Relaxed structures from a DFT study of interstitial H near the interface of amorphous Al2O3 on amorphous InGaZn4O7

They can include metastable forms and reference structures, such as a clean host or a free molecule. Learned potentials proposed many of the starting structures, and made any amorphous part.

A periodic cell (Al52Ga11HIn11O155Zn44, charge +1), relaxed in r2SCAN:
274
Lattice="11 0 0 0 11 0 0 0 25.5228" pbc="T T T"
Zn 3.588 4.365 0.093
O 5.544 3.927 0.173
Zn 2.373 6.864 0.18
O 8.583 7.754 0.183
Al 10.635 4.687 0.359
Zn 5.121 8.625 0.359
Ga 6.664 0.498 0.489
Zn 10.525 7.892 0.52
O 7.031 9.729 0.572
Zn 0.553 0.324 0.657
In 7.524 5.805 0.675
O 3.225 8.761 0.726
O 2.974 5.607 1.432
O 5.986 7.191 1.43
Zn 8.619 2.245 1.474
O 3.951 1.871 1.633
O 10.421 1.461 1.829
O 6.854 1.334 2.118
O 7.769 3.938 2.071
O 10.855 4.482 2.106
O 0.77 7.63 2.145
In 7.724 8.443 2.128
In 5.699 3.18 2.274
Zn 4.433 6.53 2.4
Zn 2.31 8.89 2.542
O 1.6 10.749 2.534
Zn 1.335 5.762 2.565
O 8.626 6.566 2.556
Ga 3.001 0.962 2.95
O 9.471 9.384 3.025
Zn 0.321 2.788 3.096
Zn 10.694 10.911 3.075
O 4.843 4.868 3.309
Zn 10.436 7.71 3.618
O 3.699 7.92 3.598
O 6.852 9.556 3.645
In 8.902 4.806 3.66
Zn 6.221 0.59 3.829
O 2.128 2.409 3.758
O 4.279 10.964 3.791
O 5.441 2.489 4.358
O 1.92 5.457 4.427
Zn 5.174 8.929 4.447
Ga 8.517 9.976 4.64
O 10.181 3.339 4.662
In 3.389 3.825 4.65
Zn 5.692 5.731 4.838
O 10.226 0.124 4.935
O 0.851 8.386 4.923
O 9.921 6.269 5.047
Zn 2.533 7.315 5.081
O 7.587 0.431 5.344
O 7.519 5.002 5.288
O 6.294 7.37 5.571
Zn 0.828 10.243 5.606
Zn 4.217 0.526 5.663
In 0.359 4.792 5.733
O 8.864 8.593 5.787
Zn 9.387 1.585 5.948
Ga 8.063 6.832 5.932
O 4.611 4.631 6.089
O 2.39 0.212 6.217
In 6.401 3.211 6.182
O 4.987 9.756 6.2
O 1.827 3.568 6.643
In 10.658 7.86 6.686
O 3.241 7.711 6.827
Zn 6.565 10.814 6.918
O 5.325 1.455 6.997
Zn 1.532 1.656 7.07
O 8.169 2.468 7.145
Zn 5.362 8.154 7.254
O 0.57 6.103 7.44
Zn 2.897 9.582 7.412
O 0.711 9.455 7.5
O 10.701 1.476 7.603
O 8.748 6.901 7.736
Zn 4.663 5.12 7.97
O 6.225 4.034 8.204
Zn 2.331 6.791 8.226
O 6.723 9.59 8.401
Ga 1.967 3.851 8.512
O 5.591 6.749 8.536
Zn 4.237 1.207 8.583
Zn 9.722 2.862 8.564
Zn 0.04 10.847 8.673
Zn 7.015 2.381 8.812
O 2.559 2.133 8.884
Zn 7.277 5.61 8.881
O 3.852 10.32 8.935
Zn 10.24 5.7 8.978
O 3.106 5.133 9.125
In 8.322 8.519 9.186
O 8.778 4.462 9.335
O 0.391 3.99 9.419
O 9.506 10.146 9.696
O 2.345 7.75 9.835
O 5.703 1.403 9.919
O 8.573 2.047 10.079
Zn 5.68 10.234 10.071
O 10.423 7.16 10.231
O 1.16 10.981 10.269
O 7.516 7.064 10.427
Zn 5.503 7.277 10.393
In 2.838 9.617 10.699
Ga 8.556 0.379 10.828
In 2.147 1.711 10.977
Ga 1.067 7.277 11.04
Ga 8.432 3.687 11.117
Zn 3.462 5.119 11.221
O 4.757 8.842 11.239
O 6.606 3.921 11.323
O 7.186 10.324 11.313
Ga 5.412 2.491 11.371
Zn 0.42 4.41 11.384
Zn 10.778 9.995 11.429
O 3.708 3.199 11.494
Zn 8.977 6.954 11.736
O 3.499 0.33 11.795
O 9.614 4.957 11.826
O 4.936 6.143 11.941
O 1.701 5.788 12.031
O 1.191 8.817 12.037
O 9.76 0.43 12.203
O 0.724 2.672 12.151
O 9.408 8.655 12.635
Zn 6.476 5.319 12.757
O 8.46 2.664 12.869
Zn 4.744 7.851 12.976
Zn 7.745 9.582 13.01
O 5.649 1.636 13.101
Ga 10.187 2 13.129
Al 4.133 0.552 13.397
O 8.009 6.246 13.597
Zn 0.014 8.589 13.693
Zn 9.677 5.3 13.788
O 3.017 7.548 13.86
Zn 4.316 3.284 14.036
Al 2.015 6.089 14.01
Ga 7.114 2.435 14.095
Zn 1.582 2.708 14.134
O 6.348 8.332 14.087
O 2.731 4.448 14.212
O 0.232 6.68 14.226
O 3.205 1.684 14.27
O 6.19 4.086 14.313
O 4.237 10.001 14.305
O 0.219 1.267 14.406
O 10.534 3.743 14.374
O 7.218 10.65 14.581
O 1.247 9.64 14.814
Al 2.868 8.942 14.916
Al 7.582 7.329 14.957
Al 5.792 9.777 15.228
Al 0.383 0.014 15.539
O 7.811 1.904 15.74
O 9.047 7.851 15.829
Al 8.142 0.196 15.948
O 9.728 10.44 15.936
Al 5.905 4.786 16.036
O 4.364 5.712 15.995
O 1.848 6.031 15.985
O 4.593 3.262 16.133
Al 10.763 3.787 16.094
Al 2.978 4.448 16.133
Al 0.209 6.724 16.054
O 1.501 3.274 16.247
O 6.852 6.379 16.228
O 5.333 0.178 16.525
O 10.109 5.435 16.567
O 3.204 8.453 16.566
O 6.361 8.911 16.674
O 0.925 0.538 17.048
O 7.398 4.161 16.962
Al 9.744 8.987 16.953
Al 4.838 1.797 17.08
O 0.345 8.216 17.054
O 9.86 2.872 17.226
Al 3.51 6.513 17.381
Al 1.621 2.01 17.516
Al 7.968 2.542 17.503
Al 8.532 5.403 17.5
O 7.748 0.029 17.7
Al 6.428 7.481 17.779
Al 1.942 8.697 17.8
O 3.293 1.556 17.931
O 3.087 4.739 17.924
Al 6.089 10.261 17.941
O 6.17 2.337 18.182
O 5.021 6.598 18.424
O 7.787 6.63 18.56
O 2.414 7.227 18.592
O 9.507 9.459 18.658
O 2.225 10.065 18.84
O 1.099 2.946 18.92
O 8.79 1.92 19.082
Al 10.197 3.102 19.078
O 9.171 4.603 19.061
O 6.028 8.848 19.062
Al 8.954 0.16 19.216
O 5.096 0.142 19.296
Al 3.336 0.372 19.25
Al 2.516 4.19 19.474
Al 5.753 3.105 19.693
O 6.455 4.701 20.027
O 1.134 5.32 20.029
O 3.954 3.095 20.108
Al 8.192 5.653 20.119
Al 5.197 5.943 20.054
Al 10.027 8.531 20.052
O 0.75 8.44 20.174
O 10.701 0.278 20.271
Al 2.026 6.975 20.293
Al 1.204 10.173 20.424
O 9.375 7.01 20.451
Al 5.071 8.654 20.537
O 3.578 5.579 20.614
O 7.792 10.828 20.552
Al 6.131 0.341 20.798
O 2.48 0.424 20.815
O 10.511 3.075 20.925
O 3.342 8.331 20.929
O 5.943 2.062 21.125
O 5.869 7.165 21.175
Al 0.542 4.417 21.392
Al 10.747 1.478 21.646
O 9.541 9.211 21.643
O 5.346 9.995 21.633
Al 4.322 2.612 21.832
O 2.159 3.825 22.02
O 8.335 5.593 21.994
O 1.837 6.646 22.107
Al 9.037 7.332 22.165
Al 8.43 10.511 22.23
O 0.972 10.098 22.415
O 9.256 1.162 22.539
Al 3.285 5.341 22.478
Al 2.359 0.345 22.617
Al 2.998 8.066 22.682
O 3.978 1.166 22.798
O 4.712 4.08 22.805
O 1.072 1.677 22.904
O 10.744 4.878 22.93
O 6.874 0.316 23.018
O 7.653 7.968 22.996
Al 5.993 7.233 23.061
O 4.218 6.828 23.151
Al 8.911 4.639 23.313
O 10.431 7.529 23.283
O 7.546 3.399 23.387
Al 10.632 9.33 23.373
O 3.335 9.797 23.415
Al 5.117 10.549 23.361
Al 7.901 1.681 23.549
Al 0.792 6.375 23.61
Al 1.703 3.265 23.712
O 9.011 9.965 23.915
Al 6.034 4.237 23.988
O 2.273 5.114 24.09
O 5.784 8.864 24.087
O 6.553 5.894 24.191
O 1.916 7.889 24.154
Al 7.737 8.892 24.555
O 3.028 2.774 24.749
H 10.749 2.529 24.877
Al 2.237 9.515 24.917
O 0.367 3.248 25.049
O 5.083 0.411 25.058
O 9.058 4.763 25.107
O 0.355 9.578 25.173
O 2.265 0.278 25.276
O 8.043 1.5 25.28
O 0.368 6.189 25.412
Al 3.643 1.354 25.485

A periodic cell (Al52Ga11HIn11O155Zn44, net moment 1 μB), relaxed in r2SCAN:
274
Lattice="11 0 0 0 11 0 0 0 25.5228" pbc="T T T"
Al 3.599 1.367 0.018
Zn 3.537 4.38 0.048
O 5.486 3.855 0.13
O 8.546 7.74 0.15
Zn 0.535 1.306 0.288
Al 10.638 4.566 0.363
Zn 2.19 7.012 0.435
Zn 5.064 8.614 0.375
Ga 6.599 0.483 0.538
Zn 10.486 7.89 0.482
O 6.979 9.717 0.574
In 7.536 5.785 0.662
O 3.187 8.862 0.776
O 2.964 5.592 1.416
O 5.975 7.177 1.39
Zn 8.59 2.266 1.491
O 3.921 1.876 1.67
O 10.387 1.527 1.86
O 7.721 3.956 2.049
O 6.829 1.352 2.128
O 10.818 4.462 2.143
O 0.867 7.59 2.074
In 7.724 8.423 2.127
In 5.664 3.19 2.292
Zn 4.44 6.503 2.386
O 8.632 6.548 2.503
Zn 1.339 5.662 2.6
Zn 2.362 8.909 2.661
Zn 10.727 10.864 2.842
O 1.669 10.692 2.932
Ga 3.032 0.956 3.046
O 9.53 9.327 2.956
Zn 0.311 2.76 3.19
O 4.845 4.87 3.33
In 8.919 4.803 3.635
Zn 10.512 7.688 3.557
O 3.786 7.901 3.614
O 6.941 9.572 3.649
O 2.147 2.434 3.793
O 4.391 10.974 3.793
Zn 6.303 0.609 3.865
O 5.457 2.496 4.399
Zn 5.242 8.964 4.447
O 1.934 5.463 4.457
Ga 8.636 10.001 4.611
O 10.171 3.345 4.713
In 3.404 3.836 4.713
O 10.277 0.144 4.804
Zn 5.726 5.762 4.834
O 0.94 8.389 4.845
O 9.942 6.315 5.005
Zn 2.606 7.286 5.087
O 7.664 0.435 5.348
O 7.552 5.02 5.272
Zn 0.978 10.317 5.348
O 6.354 7.4 5.56
Zn 4.32 0.587 5.664
In 0.356 4.811 5.764
O 8.921 8.646 5.826
Zn 9.44 1.594 5.894
Ga 8.129 6.863 5.908
O 4.661 4.673 6.107
O 2.474 0.276 6.162
In 6.46 3.253 6.182
O 5.036 9.782 6.21
In 10.761 7.945 6.611
O 1.877 3.593 6.654
O 3.292 7.726 6.83
Zn 6.644 10.81 6.911
O 5.421 1.473 7.042
Zn 1.552 1.673 7.017
O 8.215 2.471 7.138
Zn 5.387 8.158 7.236
O 0.601 6.174 7.434
O 0.809 9.538 7.404
Zn 2.926 9.627 7.354
O 10.737 1.494 7.579
O 8.749 6.87 7.729
Zn 4.703 5.13 7.986
O 6.267 4.041 8.224
Zn 2.375 6.807 8.223
O 6.771 9.614 8.419
Zn 9.728 2.881 8.516
Ga 2.006 3.853 8.518
O 5.619 6.768 8.539
Zn 4.259 1.199 8.566
Zn 0.079 10.852 8.619
Zn 7.019 2.341 8.773
Zn 7.323 5.627 8.84
O 2.602 2.143 8.914
Zn 10.27 5.725 8.933
O 3.884 10.315 8.923
O 3.143 5.136 9.148
In 8.372 8.505 9.128
O 8.819 4.476 9.337
O 0.428 4.013 9.417
O 9.549 10.139 9.684
O 5.712 1.399 9.929
O 2.385 7.74 9.853
O 8.594 2.045 10.06
Zn 5.721 10.236 10.062
O 10.451 7.155 10.239
O 1.188 10.977 10.244
O 7.548 7.088 10.422
Zn 5.545 7.297 10.39
In 2.868 9.622 10.673
Ga 8.589 0.375 10.805
In 2.163 1.71 10.975
Ga 1.094 7.272 11.04
Ga 8.454 3.686 11.084
Zn 3.49 5.126 11.197
O 4.785 8.856 11.25
O 6.633 3.91 11.338
O 7.2 10.37 11.34
Ga 5.445 2.48 11.373
Zn 0.433 4.407 11.365
Zn 10.813 9.992 11.387
O 3.75 3.209 11.596
Zn 9.003 6.956 11.716
O 3.488 0.324 11.819
O 9.63 4.949 11.831
O 4.956 6.15 11.938
O 1.72 5.785 12.046
O 1.205 8.815 12.04
O 9.796 0.417 12.187
O 0.746 2.671 12.167
Zn 6.498 5.32 12.738
O 9.405 8.638 12.664
O 8.473 2.648 12.869
Zn 4.746 7.849 12.967
Zn 7.754 9.587 13.005
O 5.654 1.621 13.117
Ga 10.197 1.983 13.117
Al 4.134 0.544 13.414
O 8.017 6.23 13.607
Zn 0.028 8.585 13.677
Zn 9.685 5.29 13.775
Zn 4.292 3.296 13.928
O 3.024 7.539 13.874
Al 2.014 6.084 13.988
Ga 7.117 2.437 14.083
Zn 1.581 2.689 14.135
O 6.341 8.312 14.113
O 2.716 4.446 14.222
O 0.245 6.672 14.239
O 3.21 1.673 14.3
O 6.184 4.083 14.298
O 4.236 9.992 14.331
O 0.202 1.261 14.429
O 10.537 3.738 14.381
O 7.212 10.627 14.599
O 1.247 9.627 14.832
Al 2.869 8.929 14.929
Al 7.59 7.313 14.953
Al 5.793 9.748 15.243
Al 0.376 10.999 15.549
O 7.794 1.892 15.739
O 9.05 7.824 15.843
Al 8.136 0.187 15.953
Al 5.898 4.774 16.01
O 4.37 5.712 15.987
O 1.859 6.027 16.016
O 9.72 10.427 15.954
O 4.575 3.261 16.099
Al 10.752 3.773 16.096
Al 2.99 4.431 16.11
Al 0.213 6.707 16.061
O 6.867 6.366 16.24
O 1.494 3.265 16.252
O 5.302 0.157 16.557
O 10.105 5.421 16.582
O 3.195 8.423 16.583
O 6.371 8.916 16.707
Al 4.804 1.794 17.031
O 7.387 4.148 16.953
Al 9.741 8.965 16.955
O 0.917 0.513 17.067
O 0.343 8.199 17.069
O 9.853 2.842 17.226
Al 3.485 6.511 17.355
Al 1.61 1.995 17.507
Al 7.945 2.528 17.495
Al 8.496 5.418 17.475
O 7.729 0.043 17.708
Al 6.401 7.481 17.788
Al 1.936 8.669 17.825
O 3.282 1.549 17.927
O 3.108 4.715 17.912
Al 6.071 10.283 17.977
O 6.122 2.349 18.143
O 4.997 6.59 18.42
O 7.753 6.62 18.574
O 2.408 7.193 18.614
O 9.465 9.429 18.654
O 1.091 2.947 18.908
O 2.259 10.037 18.854
O 9.15 4.587 19.046
O 8.759 1.911 19.088
Al 10.17 3.082 19.066
O 5.939 8.863 19.075
Al 8.931 0.144 19.211
Al 3.335 0.384 19.267
O 5.104 0.215 19.391
Al 2.479 4.187 19.428
Al 5.67 3.134 19.622
O 6.417 4.691 20.021
Al 9.994 8.503 20.048
O 3.929 3.044 20.112
O 1.131 5.285 20.067
Al 8.182 5.628 20.113
Al 5.171 5.947 20.051
O 0.722 8.414 20.131
O 10.659 0.244 20.243
Al 2.009 6.97 20.321
Al 1.176 10.146 20.406
O 9.34 6.986 20.454
O 7.766 10.772 20.54
O 3.561 5.557 20.628
Al 5.014 8.64 20.563
O 2.397 0.458 20.783
Al 6.133 0.315 20.91
O 10.512 3.02 20.908
O 6.17 2.134 21.03
O 3.288 8.336 20.977
O 5.838 7.156 21.174
Al 0.554 4.337 21.399
Al 10.738 1.421 21.642
H 6.775 2.591 21.642
O 9.53 9.17 21.642
O 5.289 9.962 21.671
Al 3.835 2.768 21.898
O 2.206 3.702 22.023
O 8.384 5.508 21.991
O 1.826 6.636 22.133
Al 9.027 7.272 22.18
Al 8.422 10.466 22.2
O 0.942 10.06 22.358
O 9.239 1.116 22.516
Al 3.287 5.398 22.516
Al 2.329 0.316 22.584
O 3.963 1.179 22.66
O 4.685 4.094 22.769
Al 2.953 8.091 22.753
O 6.821 0.36 22.917
O 1.046 1.632 22.91
O 10.807 4.735 22.964
O 7.631 7.917 22.994
Al 5.973 7.209 23.07
O 4.202 6.856 23.16
O 7.509 3.299 23.297
Al 8.942 4.538 23.315
O 10.433 7.465 23.258
Al 10.604 9.288 23.378
Al 5.058 10.546 23.387
O 3.251 9.861 23.475
Al 7.94 1.596 23.61
Al 0.821 6.351 23.676
Al 1.565 3.275 23.806
O 8.933 9.95 23.879
Al 6 4.184 23.979
O 2.25 5.077 24.051
O 5.754 8.868 24.083
O 6.532 5.837 24.155
O 1.931 7.859 24.231
Al 7.686 8.873 24.556
O 3.019 2.74 24.678
O 5.035 0.436 25.039
Al 2.095 9.574 25.018
O 9.039 4.68 25.087
O 0.272 9.519 25.083
O 0.379 3.139 25.155
O 7.998 1.449 25.314
O 2.152 0.342 25.422
O 0.307 6.125 25.42

A periodic cell (Al52Ga11HIn11O155Zn44, net moment 1 μB), relaxed in r2SCAN:
274
Lattice="11 0 0 0 11 0 0 0 25.5228" pbc="T T T"
Al 3.659 1.373 0.016
Zn 3.466 4.416 0.11
Zn 0.584 1.369 0.239
O 5.459 4.012 0.235
O 8.594 7.733 0.202
Al 10.645 4.586 0.327
Zn 5.119 8.616 0.328
Ga 6.661 0.45 0.53
Zn 2.194 7.007 0.457
O 6.987 9.671 0.549
Zn 10.512 7.921 0.594
In 7.525 5.715 0.799
O 3.275 8.887 0.819
O 5.983 7.14 1.341
Zn 8.629 2.249 1.488
O 2.951 5.621 1.485
O 3.964 1.871 1.678
O 10.454 1.538 1.837
O 6.85 1.328 2.123
O 7.739 3.894 2.131
O 10.844 4.456 2.115
O 0.898 7.605 2.118
In 7.744 8.412 2.129
In 5.674 3.164 2.338
Zn 4.47 6.5 2.399
Zn 1.321 5.667 2.635
O 8.558 6.518 2.574
Zn 2.428 8.913 2.683
Zn 10.764 10.862 2.801
O 9.568 9.316 2.938
O 1.705 10.682 2.966
Ga 3.065 0.955 3.051
Zn 0.346 2.768 3.179
O 4.88 4.872 3.355
Zn 10.561 7.718 3.624
O 3.83 7.891 3.64
O 6.975 9.567 3.646
In 8.943 4.781 3.682
O 2.182 2.441 3.785
O 4.421 10.964 3.794
Zn 6.333 0.59 3.86
O 5.461 2.476 4.429
O 1.952 5.471 4.479
Zn 5.277 8.964 4.466
Ga 8.675 10.008 4.599
O 10.214 3.341 4.721
In 3.418 3.846 4.727
O 10.304 0.151 4.777
Zn 5.754 5.771 4.858
O 0.979 8.395 4.887
O 9.971 6.309 5.009
Zn 2.64 7.283 5.108
O 7.691 0.429 5.346
O 7.576 5.021 5.314
Zn 1.017 10.338 5.32
O 6.386 7.411 5.576
Zn 4.356 0.609 5.66
In 0.38 4.82 5.786
O 8.969 8.645 5.801
Zn 9.465 1.593 5.892
Ga 8.162 6.873 5.917
O 4.68 4.678 6.12
O 2.507 0.295 6.153
In 6.476 3.258 6.197
O 5.056 9.795 6.217
O 1.902 3.597 6.66
In 10.79 7.971 6.654
O 3.324 7.735 6.847
Zn 6.67 10.813 6.913
Zn 1.571 1.676 7.018
O 5.452 1.474 7.063
O 8.232 2.466 7.138
Zn 5.418 8.171 7.253
Zn 2.953 9.641 7.343
O 0.625 6.186 7.449
O 0.841 9.568 7.415
O 10.754 1.507 7.574
O 8.783 6.898 7.737
Zn 4.717 5.128 7.999
O 6.28 4.039 8.238
Zn 2.402 6.817 8.236
O 6.785 9.604 8.414
Zn 9.734 2.89 8.513
Ga 2.016 3.858 8.524
O 5.633 6.766 8.546
Zn 4.269 1.205 8.57
Zn 0.092 10.871 8.624
Zn 7.025 2.332 8.773
Zn 7.331 5.634 8.847
O 2.613 2.149 8.919
Zn 10.279 5.735 8.936
O 3.896 10.321 8.925
O 3.154 5.139 9.156
In 8.386 8.515 9.158
O 8.827 4.486 9.336
O 0.434 4.02 9.414
O 9.562 10.156 9.683
O 5.718 1.399 9.938
O 2.388 7.745 9.866
O 8.599 2.052 10.059
Zn 5.723 10.236 10.056
O 10.452 7.168 10.242
O 1.192 10.99 10.251
O 7.55 7.087 10.431
Zn 5.549 7.3 10.395
In 2.87 9.633 10.669
Ga 8.592 0.383 10.804
In 2.166 1.722 10.98
Ga 1.092 7.284 11.05
Ga 8.45 3.695 11.082
Zn 3.484 5.132 11.199
O 4.784 8.861 11.247
O 6.628 3.917 11.337
O 7.216 10.346 11.317
Ga 5.442 2.485 11.375
Zn 0.43 4.417 11.362
Zn 10.821 10.014 11.397
O 3.75 3.217 11.607
Zn 9.004 6.952 11.721
O 3.491 0.334 11.814
O 9.627 4.958 11.83
O 4.947 6.155 11.939
O 1.716 5.791 12.049
O 1.204 8.828 12.048
O 9.786 0.427 12.194
O 0.745 2.682 12.158
Zn 6.482 5.319 12.74
O 9.402 8.635 12.66
O 8.462 2.659 12.861
Zn 4.722 7.855 12.96
Zn 7.754 9.582 12.998
O 5.655 1.615 13.109
Ga 10.193 2.003 13.115
Al 4.132 0.549 13.409
O 7.998 6.218 13.611
Zn 0.019 8.594 13.679
Zn 9.678 5.295 13.777
Zn 4.272 3.308 13.935
O 3.013 7.539 13.882
Al 2.007 6.085 13.99
Ga 7.103 2.447 14.072
Zn 1.583 2.696 14.139
O 6.312 8.297 14.107
O 2.706 4.454 14.244
O 0.24 6.675 14.232
O 3.214 1.678 14.302
O 6.149 4.082 14.303
O 4.216 9.988 14.31
O 0.219 1.262 14.402
O 10.529 3.727 14.355
O 7.2 10.605 14.586
O 1.23 9.631 14.842
Al 7.556 7.306 14.946
Al 2.852 8.934 14.929
Al 5.77 9.745 15.225
Al 0.366 0.017 15.541
O 7.778 1.892 15.717
O 9.001 7.846 15.818
Al 8.123 0.191 15.928
O 9.71 10.436 15.918
Al 5.859 4.749 16.027
O 4.353 5.714 16.039
O 1.845 6.034 16.032
Al 0.201 6.695 16.048
O 4.538 3.263 16.128
Al 10.726 3.763 16.075
Al 2.963 4.436 16.156
O 1.47 3.278 16.256
O 6.886 6.34 16.263
O 5.29 0.148 16.512
O 10.057 5.421 16.505
O 3.162 8.443 16.588
O 6.305 8.893 16.692
Al 9.712 8.977 16.916
Al 4.762 1.764 17.021
O 7.337 4.125 16.952
O 0.869 0.546 17.064
O 0.297 8.18 17.059
O 9.83 2.834 17.194
Al 8.439 5.441 17.382
Al 3.449 6.516 17.395
Al 1.568 2.02 17.525
Al 7.928 2.52 17.485
O 7.722 0.026 17.679
Al 6.395 7.502 17.81
Al 1.885 8.668 17.803
O 3.236 1.525 17.922
Al 6.056 10.264 17.943
O 3.049 4.734 17.971
O 6.093 2.283 18.132
O 4.962 6.66 18.442
O 7.812 6.685 18.555
O 2.37 7.229 18.637
O 9.44 9.404 18.624
O 1.035 2.97 18.916
O 9.128 4.612 18.943
O 2.112 10.029 18.85
O 8.746 1.927 19.061
Al 10.144 3.111 19.06
O 6.041 8.862 19.097
Al 8.931 0.16 19.203
Al 3.252 0.324 19.234
O 5.016 0.112 19.296
Al 2.389 4.213 19.52
Al 5.592 3.082 19.59
O 6.305 4.677 19.862
Al 8.135 5.602 20.006
Al 5.088 5.934 20.04
Al 9.896 8.363 19.956
O 3.829 3.075 20.134
O 1.023 5.378 20.073
O 0.625 8.39 20.197
O 10.634 0.303 20.264
Al 1.97 6.996 20.349
Al 1.078 10.143 20.442
O 7.733 10.903 20.507
O 3.487 5.571 20.644
Al 5.054 8.639 20.557
O 9.305 6.835 20.658
O 2.408 0.376 20.799
Al 6.073 0.357 20.778
O 10.453 3.106 20.923
O 3.329 8.322 20.996
O 5.906 2.095 21.051
O 5.857 7.117 21.163
O 9.339 9.189 21.436
Al 0.328 4.541 21.453
Al 10.741 1.518 21.648
H 7.401 4.163 21.614
O 5.34 9.988 21.635
O 8.066 4.863 21.682
Al 4.32 2.586 21.812
O 1.935 3.917 22.061
Al 8.419 10.556 22.15
O 1.816 6.701 22.181
Al 9.223 7.6 22.239
O 0.898 10.121 22.421
Al 3.183 5.329 22.512
Al 2.351 0.32 22.588
O 9.265 1.144 22.551
O 3.987 1.131 22.739
O 4.628 4.045 22.799
Al 3.014 8.055 22.79
O 1.096 1.648 22.896
O 10.421 5.172 22.893
O 6.871 0.316 22.997
Al 6.017 7.114 23.031
O 7.754 7.655 23.084
O 4.241 6.764 23.184
O 10.557 7.736 23.329
Al 5.118 10.561 23.356
O 7.401 3.266 23.511
Al 8.563 4.771 23.452
O 3.301 9.833 23.481
Al 7.939 1.613 23.629
Al 10.717 9.474 23.615
Al 0.778 6.437 23.701
Al 1.65 3.259 23.756
O 8.963 9.887 23.808
O 6.75 5.661 23.982
O 5.85 8.788 24.012
Al 5.904 4.115 24.052
O 2.208 5.116 24.118
O 1.982 7.901 24.296
Al 7.732 8.805 24.552
O 3.061 2.772 24.728
O 0.372 3.186 25.042
O 5.084 0.418 25.052
Al 2.196 9.597 25.071
O 8.995 4.694 25.192
O 8.101 1.366 25.335
O 0.353 9.614 25.27
O 2.21 0.374 25.409
O 0.275 6.18 25.437
